Relaxed point defects in SiC (F-43m)

Each is one defect in a periodic cell, named by the atoms that it adds and removes. Nearby atoms may have rearranged, and its site needn't be the most stable one. Unless it was free, the lattice is the bulk crystal's, which may come from another functional.

Ni in place of one Si atom (C36NiSi35, charge -2, atomic moments summing to 1.6 μB), loosely relaxed in r2SCAN:
72
Lattice="0 -4.3563 8.7126 8.7126 0 4.3563 -4.3563 8.7126 0" pbc="T T T"
C 1.143 1.142 1.139
C -1.09 3.265 1.091
Si 2.168 0.023 2.163
Si 0.017 2.163 2.163
Si -2.178 4.361 2.172
Si 2.186 4.365 2.184
Si 0.001 6.547 2.178
C 1.092 -1.088 3.262
C -1.089 1.093 3.262
C 3.283 1.089 3.279
C 1.093 3.284 3.272
C -1.087 5.449 3.263
C 3.263 5.462 3.27
C 1.09 7.623 3.268
Si 0 0.007 4.343
Si 2.183 2.185 4.349
Si 6.547 2.163 4.342
Si 4.369 0.005 4.36
Si -2.168 2.177 4.357
Si 0.009 4.36 4.353
Si 4.353 4.377 4.355
Si -2.183 6.536 4.353
Si 2.184 6.553 4.383
Ni 4.361 8.666 4.351
C 3.27 -1.088 5.443
C 1.097 1.088 5.439
C -1.067 3.271 5.42
C 3.268 3.274 5.449
C -3.261 5.443 5.442
C 1.078 5.438 5.449
C 5.447 5.455 5.448
C 5.444 1.094 5.455
C 3.179 7.573 5.528
Si -0.014 -2.197 6.544
Si 4.354 -2.181 6.542
Si 2.176 -0.007 6.536
Si 6.536 -0.013 6.533
Si -0.002 2.176 6.526
Si 4.359 2.178 6.535
Si -2.177 4.337 6.535
Si 2.173 4.36 6.538
Si 4.332 6.546 6.532
C -3.171 3.204 7.538
C 1.095 -1.1 7.622
C 5.422 -1.084 7.639
C -1.07 1.069 7.621
C 3.261 1.092 7.625
C 1.083 3.263 7.626
C 5.447 3.267 7.624
C -1.092 5.442 7.617
C 3.262 5.428 7.644
Si 2.167 -2.202 8.729
Si 6.525 -2.174 8.715
Si 0.006 -0.013 8.711
Si 4.351 -0.003 8.72
Si -2.18 2.188 8.687
Si 2.178 2.181 8.721
Si -0.014 4.359 8.71
Si 4.357 4.352 8.727
C 5.427 -3.27 9.793
C 3.267 -1.075 9.804
C 7.629 -1.079 9.784
C 1.087 1.088 9.804
C 5.45 1.076 9.783
C -1.092 3.263 9.802
C 3.265 3.262 9.811
Si 4.356 -2.166 10.892
Si 6.537 -0.003 10.887
Si 4.384 2.186 10.896
Si 2.188 4.38 10.907
C 7.564 -3.211 11.932
C 5.434 -1.07 11.988

Ni in place of one Si atom (C36NiSi35, atomic moments summing to 1.5 μB), relaxed in r2SCAN:
72
Lattice="0 -4.3563 8.7126 8.7126 0 4.3563 -4.3563 8.7126 0" pbc="T T T"
C 1.125 1.143 1.098
C -1.095 3.278 1.092
Si 2.175 -0.019 2.166
Si -0.018 2.182 2.17
Si -2.181 4.362 2.183
Si 0.003 6.533 2.181
C 1.086 -1.093 3.262
C -1.095 1.09 3.26
C 3.262 1.091 3.259
C 1.091 3.27 3.264
C -1.09 5.448 3.269
C 3.263 5.445 3.27
C 1.089 7.621 3.271
Si 0 0.004 4.348
Si 4.355 0 4.355
Si -2.179 2.179 4.357
Si 2.177 2.181 4.353
Si 6.525 2.194 4.367
Si -0.002 4.354 4.353
Si 4.353 4.362 4.358
Si -2.178 6.535 4.359
Si 2.174 6.528 4.358
Ni 4.353 8.705 4.354
C 3.268 -1.087 5.444
C 1.091 1.09 5.438
C 5.437 1.095 5.444
C -1.081 3.262 5.436
C 3.266 3.269 5.444
C 1.085 5.436 5.444
C 5.445 5.442 5.449
C -3.264 5.445 5.45
C 3.221 7.582 5.483
Si 0.012 -2.168 6.536
Si 2.181 0.007 6.53
Si 6.527 -0.001 6.529
Si 0.001 2.174 6.533
Si 4.354 2.182 6.536
Si -2.171 4.353 6.536
Si 2.176 4.353 6.536
Si 0.003 6.533 6.532
Si 4.354 6.528 6.532
C 1.098 -1.081 7.619
C 5.435 -1.091 7.629
C -1.078 1.076 7.623
C 3.268 1.092 7.623
C -3.209 3.229 7.602
C 1.09 3.261 7.626
C 5.444 3.268 7.626
C -1.079 5.444 7.622
C 3.266 5.435 7.631
Si 2.188 -2.171 8.691
Si 6.537 -2.178 8.712
Si 0.007 -0.002 8.714
Si 4.355 0.002 8.712
Si -2.171 2.165 8.715
Si 2.181 2.177 8.717
Si 0.005 4.351 8.714
Si 4.359 4.354 8.722
C 5.449 -3.267 9.807
C 3.272 -1.084 9.804
C 7.623 -1.083 9.792
C 1.091 1.088 9.805
C 5.445 1.089 9.803
C -1.085 3.259 9.799
C 3.27 3.264 9.812
Si 4.359 -2.175 10.89
Si 2.18 0 10.89
Si 6.537 0.001 10.89
Si 4.356 2.175 10.902
Si 2.187 4.348 10.907
C 7.593 -3.198 11.967
C 5.435 -1.077 11.979

Ni in place of one Si atom (C36NiSi35, charge -4), relaxed in r2SCAN:
72
Lattice="0 -4.3563 8.7126 8.7126 0 4.3563 -4.3563 8.7126 0" pbc="T T T"
Ni 0.003 0.01 0.003
C -1.088 3.269 1.092
C 1.169 1.158 1.166
Si 0.022 2.149 2.147
Si 2.155 0.017 2.151
Si -2.175 4.357 2.168
Si 2.188 4.359 2.186
Si 0.001 6.542 2.18
C 1.096 -1.092 3.269
C -1.084 1.097 3.263
C 3.284 1.084 3.284
C 1.092 3.284 3.276
C -1.088 5.445 3.267
C 3.259 5.452 3.268
C 1.084 7.621 3.269
Si -0.001 0.005 4.339
Si 2.183 2.185 4.346
Si 6.566 2.153 4.338
Si 4.372 0.004 4.363
Si -2.17 2.173 4.36
Si 0.005 4.356 4.361
Si 4.354 4.376 4.353
Si -2.187 6.534 4.356
Si 2.205 6.565 4.379
C 3.27 -1.092 5.447
C 1.094 1.09 5.438
C -1.079 3.273 5.432
C -3.265 5.443 5.441
C 1.074 5.436 5.443
C 5.448 1.092 5.452
C 3.267 3.274 5.451
C 5.448 5.444 5.452
C 3.192 7.551 5.523
Si 2.174 -0.007 6.536
Si 6.567 -0.014 6.507
Si -0.009 2.175 6.531
Si 4.365 2.179 6.532
Si 2.177 4.367 6.538
Si 0.004 6.529 6.542
Si 4.336 6.561 6.51
Si -0.021 -2.208 6.558
Si -2.21 4.337 6.564
C -3.193 3.191 7.549
C 1.099 -1.095 7.616
C 5.432 -1.081 7.631
C -1.074 1.07 7.626
C 3.265 1.091 7.621
C 1.084 3.262 7.623
C 5.449 3.267 7.627
C -1.092 5.442 7.618
C 3.273 5.43 7.641
Si 2.151 -2.213 8.73
Si 6.53 -2.176 8.713
Si 0.006 -0.013 8.708
Si 4.361 -0.001 8.718
Si -2.206 2.203 8.693
Si 2.18 2.179 8.719
Si -0.018 4.359 8.709
Si 4.353 4.352 8.727
C 5.426 -3.274 9.787
C 3.272 -1.073 9.8
C 7.629 -1.077 9.782
C 1.09 1.084 9.803
C 5.44 1.082 9.785
C -1.086 3.259 9.803
C 3.26 3.257 9.804
Si 4.355 -2.172 10.891
Si 6.533 0.001 10.887
Si 4.376 2.202 10.918
Si 2.2 4.378 10.918
C 7.542 -3.193 11.901
C 5.434 -1.069 11.984

Ni in place of one Si atom (C36NiSi35, charge -3, atomic moments summing to 1 μB), loosely relaxed in r2SCAN:
72
Lattice="0 -4.3563 8.7126 8.7126 0 4.3563 -4.3563 8.7126 0" pbc="T T T"
C 1.177 1.165 1.145
C -1.087 3.272 1.092
Si 2.168 0.022 2.154
Si 0.03 2.168 2.152
Si -2.174 4.359 2.174
Si 2.192 4.365 2.187
Si 0.004 6.547 2.183
C 1.097 -1.089 3.262
C -1.08 1.098 3.253
C 3.286 1.09 3.285
C 1.097 3.286 3.278
C -1.086 5.448 3.269
C 3.26 5.456 3.275
C 1.088 7.623 3.274
Si 0.005 0.008 4.338
Si 6.549 2.173 4.338
Si 4.372 0.007 4.365
Si -2.166 2.176 4.355
Si 2.186 2.186 4.352
Si 0.005 4.356 4.362
Si 4.356 4.38 4.358
Si -2.184 6.536 4.359
Si 2.19 6.554 4.386
C 3.272 -1.088 5.449
C 1.098 1.092 5.441
C -1.077 3.269 5.435
C 1.074 5.431 5.447
C 5.449 1.099 5.453
C 3.27 3.277 5.453
C -3.262 5.446 5.451
C 5.453 5.444 5.454
C 3.19 7.547 5.509
Si 2.177 -0.002 6.539
Si 6.554 -0.017 6.51
Si -0.002 2.175 6.535
Si 4.365 2.182 6.536
Si 2.177 4.366 6.543
Si 0.005 6.53 6.543
Si 4.339 6.552 6.513
Si -0.016 -2.194 6.561
Si -2.197 4.337 6.565
C 1.102 -1.089 7.621
C 5.435 -1.084 7.635
C -1.066 1.07 7.63
C 3.268 1.096 7.626
C -3.183 3.19 7.573
C 1.088 3.264 7.629
C 5.45 3.27 7.63
C -1.088 5.445 7.622
C 3.274 5.432 7.646
Ni 0.009 -4.347 8.714
Si 2.167 -2.196 8.729
Si 6.536 -2.173 8.716
Si 0.012 -0.01 8.712
Si 4.366 0.005 8.718
Si -2.19 2.19 8.698
Si 2.183 2.182 8.727
Si -0.01 4.362 8.712
Si 4.357 4.354 8.735
C 5.431 -3.265 9.79
C 3.279 -1.066 9.801
C 7.634 -1.073 9.782
C 1.092 1.088 9.809
C 5.452 1.088 9.785
C -1.082 3.262 9.803
C 3.265 3.263 9.821
Si 4.359 -2.164 10.893
Si 6.54 0.005 10.889
Si 4.385 2.191 10.92
Si 2.189 4.387 10.922
C 7.543 -3.18 11.925
C 5.432 -1.059 11.984

Ni in place of one Si atom (C36NiSi35, charge -1, atomic moments summing to 2.2 μB), loosely relaxed in r2SCAN:
72
Lattice="0 -4.3563 8.7126 8.7126 0 4.3563 -4.3563 8.7126 0" pbc="T T T"
C 1.147 1.144 1.141
C -1.088 3.266 1.089
Si 2.177 0.01 2.176
Si 0.013 2.177 2.173
Si -2.176 4.356 2.175
Si 2.182 4.36 2.184
Si 0.001 6.537 2.18
C 1.093 -1.092 3.264
C -1.088 1.092 3.256
C 3.281 1.09 3.28
C 1.093 3.279 3.276
C -1.09 5.445 3.267
C 3.264 5.452 3.27
C 1.091 7.621 3.268
Si 0.001 0.004 4.343
Si 6.538 2.179 4.347
Si 4.366 0.001 4.362
Si -2.173 2.175 4.351
Si 2.183 2.183 4.355
Si -0.001 4.355 4.357
Si 4.353 4.368 4.358
Si -2.181 6.534 4.357
Si 2.178 6.536 4.368
C 3.268 -1.09 5.445
C 1.092 1.088 5.439
C 5.451 1.091 5.449
C -1.083 3.262 5.434
C 3.269 3.271 5.45
C -3.266 5.444 5.447
C 1.076 5.436 5.449
C 5.447 5.446 5.45
C 3.218 7.57 5.495
Si -0.009 -2.177 6.533
Si 4.353 -2.181 6.538
Si 2.178 -0.001 6.534
Si 6.54 -0.011 6.529
Si 0 2.175 6.53
Si 4.36 2.178 6.533
Si -2.183 4.345 6.537
Si 2.175 4.358 6.538
Si 4.347 6.535 6.535
C 1.094 -1.093 7.62
C 5.432 -1.09 7.628
C -1.076 1.076 7.622
C 3.265 1.092 7.621
C -3.215 3.214 7.574
C 1.084 3.263 7.626
C 5.447 3.267 7.624
C -1.097 5.444 7.622
C 3.267 5.43 7.638
Ni 0.003 -4.353 8.713
Si 2.178 -2.178 8.722
Si 6.529 -2.179 8.71
Si 0.006 -0.007 8.713
Si 4.357 0.002 8.712
Si -2.179 2.179 8.706
Si 2.18 2.18 8.716
Si -0.01 4.357 8.71
Si 4.357 4.35 8.723
C 5.43 -3.268 9.793
C 3.275 -1.072 9.805
C 7.623 -1.078 9.783
C 1.09 1.088 9.804
C 5.446 1.085 9.789
C -1.091 3.264 9.804
C 3.265 3.262 9.809
Si 4.357 -2.171 10.892
Si 6.536 0.003 10.885
Si 4.365 2.179 10.896
Si 2.179 4.366 10.896
C 7.572 -3.212 11.926
C 5.437 -1.072 11.98

Ni in place of one Si atom (C36NiSi35, charge +1, atomic moments summing to 0.7 μB), relaxed in r2SCAN:
72
Lattice="0 -4.3563 8.7126 8.7126 0 4.3563 -4.3563 8.7126 0" pbc="T T T"
C 1.117 1.113 1.109
C -1.091 3.274 1.094
Si 2.191 -0.024 2.185
Si -0.024 2.179 2.186
Si -2.18 4.363 2.186
Si 0.005 6.53 2.179
C 1.095 -1.085 3.275
C -1.095 1.092 3.279
C 3.268 1.093 3.266
C 1.099 3.268 3.265
C -1.085 5.449 3.267
C 3.273 5.45 3.271
C 1.086 7.623 3.268
Si 0.005 4.359 4.349
Si 2.173 6.537 4.342
Si 0.007 0.006 4.365
Si 4.355 -0.001 4.361
Si -2.177 2.187 4.364
Si 2.181 2.181 4.359
Si 6.526 2.181 4.388
Si 4.359 4.36 4.365
Si -2.167 6.538 4.36
Ni 4.361 8.69 4.36
C 3.273 -1.087 5.448
C 1.094 1.093 5.446
C -1.075 3.271 5.438
C 3.269 3.273 5.447
C -3.256 5.448 5.441
C 1.102 5.451 5.444
C 5.447 5.455 5.447
C 5.433 1.094 5.453
C 3.223 7.636 5.486
Si 0.033 -2.176 6.532
Si 4.367 -2.171 6.535
Si 2.185 0.007 6.533
Si 0.007 2.184 6.534
Si 4.351 2.186 6.542
Si -2.15 4.374 6.519
Si 2.184 4.36 6.534
Si 4.377 6.543 6.544
Si 6.512 0.022 6.557
C 1.095 -1.084 7.624
C 5.439 -1.085 7.638
C -1.085 1.093 7.624
C 3.268 1.092 7.627
C -3.215 3.275 7.586
C 1.094 3.271 7.624
C 5.446 3.271 7.627
C -1.07 5.45 7.621
C 3.268 5.455 7.623
Si 2.191 -2.178 8.687
Si 6.538 -2.172 8.718
Si 0.005 0.002 8.717
Si 4.35 0.005 8.716
Si -2.165 2.182 8.73
Si 2.178 2.177 8.709
Si 0.011 4.355 8.713
Si 4.363 4.361 8.713
C 5.454 -3.262 9.81
C 3.27 -1.089 9.809
C 7.624 -1.087 9.809
C 1.093 1.09 9.803
C 5.447 1.095 9.815
C -1.077 3.267 9.804
C 3.269 3.27 9.796
Si 4.36 -2.178 10.895
Si 2.18 0 10.888
Si 6.538 0.002 10.901
Si 4.343 2.181 10.887
Si 2.176 4.33 10.889
C 7.602 -3.247 11.967
C 5.448 -1.089 11.984

Ni in place of one Si atom (C72NiSi71, charge +2), relaxed in r2SCAN:
144
Lattice="-8.7126 -6.5345 6.5345 -8.7126 -6.5345 -6.5345 8.7126 -6.5345 6.5345" pbc="T T T"
Si -8.68 -8.723 -4.343
Si -6.52 -6.569 -4.344
C -5.442 -9.803 -3.265
C -7.622 -7.625 -3.26
C -5.447 -5.445 -3.27
Si -10.887 -8.71 -2.177
Si -6.53 -8.72 -2.168
Si -8.713 -6.534 -2.17
Si -4.352 -6.543 -2.176
C -11.977 -9.801 -1.091
C -7.624 -9.802 -1.088
C -3.262 -9.807 -1.089
C -9.801 -7.624 -1.089
C -5.442 -7.626 -1.089
C -3.269 -5.444 -1.09
Si -10.888 -10.892 -0.001
Si -6.538 -10.892 0.002
Si -2.19 -10.88 0.036
Si -8.712 -8.715 0.001
Si -4.359 -8.712 0.008
Si 0 -8.705 0.001
Si -6.533 -6.535 0
Si -2.178 -6.535 0.001
Si -4.359 -4.358 -0.007
Si 0.001 -4.365 0.001
Si -2.19 -2.19 -0.035
Ni 0.002 0 0
C -11.979 -11.982 1.09
C -7.622 -11.981 1.09
C -3.276 -11.979 1.091
C 1.106 -11.968 1.104
C -9.801 -9.804 1.09
C -5.448 -9.801 1.092
C -1.09 -9.797 1.092
C -7.623 -7.623 1.09
C -3.269 -7.625 1.091
C 1.09 -7.624 1.089
C -5.443 -5.444 1.09
C -1.089 -5.445 1.089
C -3.262 -3.263 1.09
C 1.091 -3.272 1.092
C -1.102 -1.099 1.1
Si -10.887 -13.072 2.178
Si -6.537 -13.069 2.178
Si -2.191 -13.035 2.189
Si -13.068 -10.895 2.174
Si -8.716 -10.896 2.175
Si -4.368 -10.885 2.185
Si -0.033 -10.881 2.191
Si -10.896 -8.721 2.169
Si -6.539 -8.71 2.179
Si -2.183 -8.705 2.185
Si 2.174 -8.714 2.175
Si -8.712 -6.534 2.17
Si -4.353 -6.528 2.177
Si 0 -6.535 2.18
Si -2.174 -4.356 2.176
Si 2.184 -4.365 2.187
C -11.977 -14.162 3.27
C -7.623 -14.159 3.267
C -3.263 -14.159 3.263
C -9.801 -11.981 3.268
C -5.448 -11.979 3.27
C -1.094 -11.978 3.275
C -11.982 -9.804 3.266
C -7.622 -9.799 3.272
C -3.271 -9.8 3.268
C 1.09 -9.807 3.263
C -9.804 -7.626 3.26
C -5.45 -7.624 3.272
C -1.089 -7.624 3.267
C 3.264 -7.627 3.265
C -3.264 -5.444 3.265
C 1.089 -5.445 3.268
C -1.09 -3.263 3.263
Si -6.529 -15.239 4.349
Si -10.895 -10.9 4.35
Si -8.745 -8.724 4.344
Si 4.345 -8.72 4.35
Si -6.522 -6.5 4.346
Si -4.344 -4.35 4.349
Si -10.886 -15.248 4.359
Si -8.712 -13.07 4.355
Si -4.359 -13.062 4.358
Si -6.538 -10.892 4.36
Si -2.186 -10.883 4.366
Si 2.174 -10.894 4.357
Si -4.357 -8.709 4.36
Si -0.004 -8.711 4.359
Si -2.175 -6.534 4.357
Si 2.175 -6.537 4.356
Si 0.004 -4.36 4.36
Si 4.356 -4.36 4.36
C -7.621 -16.33 5.444
C -9.802 -14.16 5.447
C -5.442 -14.16 5.443
C -7.623 -11.98 5.447
C -3.27 -11.98 5.445
C 1.09 -11.982 5.445
C -9.802 -9.808 5.444
C -5.449 -9.799 5.445
C -1.089 -9.802 5.445
C 3.265 -9.804 5.443
C -7.61 -7.635 5.433
C -3.267 -7.625 5.445
C 1.09 -7.626 5.444
C 5.438 -7.627 5.443
C -5.436 -5.443 5.443
C -1.09 -5.446 5.445
C 3.267 -5.446 5.445
Si -6.523 -17.415 6.5
Si -4.353 -15.247 6.527
Si -6.533 -13.07 6.535
Si -2.179 -13.071 6.535
Si -4.354 -10.893 6.542
Si 0 -10.891 6.534
Si -2.175 -8.714 6.536
Si 2.175 -8.714 6.533
Si -4.346 -6.535 6.535
Si 0 -6.536 6.535
Si 4.346 -6.536 6.533
Si -6.523 -8.723 6.568
C -5.449 -16.342 7.624
C -3.27 -14.161 7.624
C -5.443 -11.979 7.626
C -1.09 -11.982 7.624
C -3.265 -9.805 7.626
C 1.089 -9.804 7.623
C -5.437 -7.627 7.625
C -1.09 -7.626 7.625
C 3.267 -7.624 7.623
Si -4.36 -13.078 8.711
Si -2.174 -10.895 8.712
Si 2.184 -10.884 8.704
Si -4.345 -8.72 8.719
Si 0.005 -8.711 8.71
Si 4.356 -8.709 8.708
C -3.264 -11.98 9.806
C 1.091 -11.978 9.797
C -1.09 -9.808 9.806
C 3.271 -9.801 9.8
Si -2.192 -13.105 10.878
Si 0.033 -10.879 10.88
C -1.104 -11.971 11.968
